Relaxed crystal structures

Sr2AlVO6 (Fm-3m), relaxed in r2SCAN:
{"group": "Fm-3m", "cell": {"a": 7.591}, "sites": [["Sr", "8c", 0.25, 0.25, 0.25], ["Al", "4b", 0.5, 0.5, 0.5], ["V", "4a", 0, 0, 0], ["O", "24e", 0.248, 0, 0]]}

Mg2AlVO6 (R3), relaxed in r2SCAN:
{"group": "R3", "cell": {"a": 4.93, "c": 13.676}, "sites": [["Mg", "3a", 0, 0, 0.358], ["Mg", "3a", 0, 0, 0.6446], ["V", "3a", 0, 0, 0.1542], ["Al", "3a", 0, 0, 0.8593], ["O", "9b", 0.3143, 0.0249, 0.2516], ["O", "9b", 0.6773, 0.9683, 0.7631]]}

SrCaAlVO6 (F-43m), relaxed in r2SCAN:
{"group": "F-43m", "cell": {"a": 7.522}, "sites": [["Sr", "4c", 0.25, 0.25, 0.25], ["Ca", "4d", 0.75, 0.75, 0.75], ["Al", "4b", 0.5, 0.5, 0.5], ["V", "4a", 0, 0, 0], ["O", "24f", 0.2485, 0, 0]]}

NaSrVSiO6 (F-43m), relaxed in r2SCAN:
{"group": "F-43m", "cell": {"a": 7.351}, "sites": [["Sr", "4c", 0.25, 0.25, 0.25], ["Na", "4d", 0.75, 0.75, 0.75], ["Si", "4b", 0.5, 0.5, 0.5], ["V", "4a", 0, 0, 0], ["O", "24f", 0.2559, 0, 0]]}

Be2AlVO6 (Cm), relaxed in r2SCAN:
{"group": "Cm", "cell": {"a": 11.583, "b": 2.799, "c": 5.372, "beta": 103.74}, "sites": [["Be", "2a", 0.087, 0, 0.795], ["Be", "2a", 0.9113, 0, 0.2349], ["V", "2a", 0.1583, 0.5, 0.3348], ["Al", "2a", 0.8627, 0.5, 0.7295], ["O", "2a", 0.1709, 0, 0.1279], ["O", "2a", 0.8538, 0, 0.9438], ["O", "2a", 0.1809, 0, 0.5982], ["O", "2a", 0.8391, 0, 0.4594], ["O", "2a", 1.0062, 0.5, 0.2886], ["O", "2a", 0.024, 0.5, 0.7755]]}

Be2AlVO6 (P-1), relaxed in r2SCAN:
{"group": "P-1", "cell": {"a": 5.907, "b": 5.609, "c": 5.378, "alpha": 90.05, "beta": 102.84, "gamma": 103.65}, "sites": [["Be", "2i", 0.1696, 0.056, 0.772], ["Be", "2i", 0.1658, 0.5281, 0.7739], ["V", "2i", 0.293, 0.323, 0.2782], ["Al", "2i", 0.308, 0.8261, 0.333], ["O", "2i", 0.3171, 0.0815, 0.0927], ["O", "2i", 0.3146, 0.5764, 0.0922], ["O", "2i", 0.3462, 0.089, 0.5737], ["O", "2i", 0.3408, 0.5825, 0.5735], ["O", "2i", 0.9829, 0.2449, 0.2527], ["O", "2i", 0.9843, 0.7467, 0.2554]]}

Be2AlVO6 (C2), relaxed in r2SCAN:
{"group": "C2", "cell": {"a": 4.78, "b": 8.2, "c": 4.681, "beta": 112.46}, "sites": [["V", "2a", 0, 0.19, 0], ["Al", "2a", 0, 0.8422, 0], ["Be", "4c", 0.6427, 0.0055, 0.3563], ["O", "4c", 0.2602, 0.0011, 0.269], ["O", "4c", 0.7581, 0.163, 0.2143], ["O", "4c", 0.7545, 0.8402, 0.2288]]}

Be2GaVO6 (P-1), relaxed in r2SCAN:
{"group": "P-1", "cell": {"a": 5.958, "b": 5.716, "c": 5.44, "alpha": 90.2, "beta": 102.43, "gamma": 103.82}, "sites": [["Be", "2i", 0.1706, 0.057, 0.7751], ["Be", "2i", 0.1679, 0.5276, 0.7744], ["V", "2i", 0.2909, 0.3253, 0.2786], ["Ga", "2i", 0.3057, 0.8259, 0.333], ["O", "2i", 0.3172, 0.0928, 0.0895], ["O", "2i", 0.3116, 0.566, 0.0865], ["O", "2i", 0.3435, 0.0948, 0.5769], ["O", "2i", 0.3432, 0.5754, 0.5779], ["O", "2i", 0.9814, 0.2452, 0.2517], ["O", "2i", 0.9776, 0.745, 0.2539]]}

Be2VBO6 (C2), relaxed in r2SCAN:
{"group": "C2", "cell": {"a": 3.902, "b": 11.491, "c": 3.92, "beta": 89.49}, "sites": [["Be", "2a", 0, 0, 0], ["Be", "2b", 0, 0.4998, 0.5], ["V", "2a", 0, 0.6855, 0], ["B", "2a", 0, 0.3582, 0], ["O", "4c", 0.259, 0.0879, 0.2503], ["O", "4c", 0.7757, 0.2745, 0.2032], ["O", "4c", 0.2161, 0.428, 0.2192]]}

Be4V2O9 (P-4), relaxed in r2SCAN:
{"group": "P-4", "cell": {"a": 6.391, "c": 3.939}, "sites": [["Be", "4h", 0.0902, 0.1912, 0.25], ["V", "2g", 0, 0.5, 0.7624], ["O", "1a", 0, 0, 0], ["O", "4h", 0.2792, 0.0879, 0.4731], ["O", "4h", 0.1718, 0.3886, 0.0237]]}

ZnBeVBO6 (C2), relaxed in r2SCAN:
{"group": "C2", "cell": {"a": 4.365, "b": 11.407, "c": 4.074, "beta": 89.54}, "sites": [["Zn", "2a", 0, 0, 0], ["Be", "2b", 0, 0.5016, 0.5], ["V", "2a", 0, 0.6906, 0], ["B", "2a", 0, 0.3548, 0], ["O", "4c", 0.3002, 0.098, 0.2671], ["O", "4c", 0.774, 0.2754, 0.1755], ["O", "4c", 0.1745, 0.423, 0.235]]}
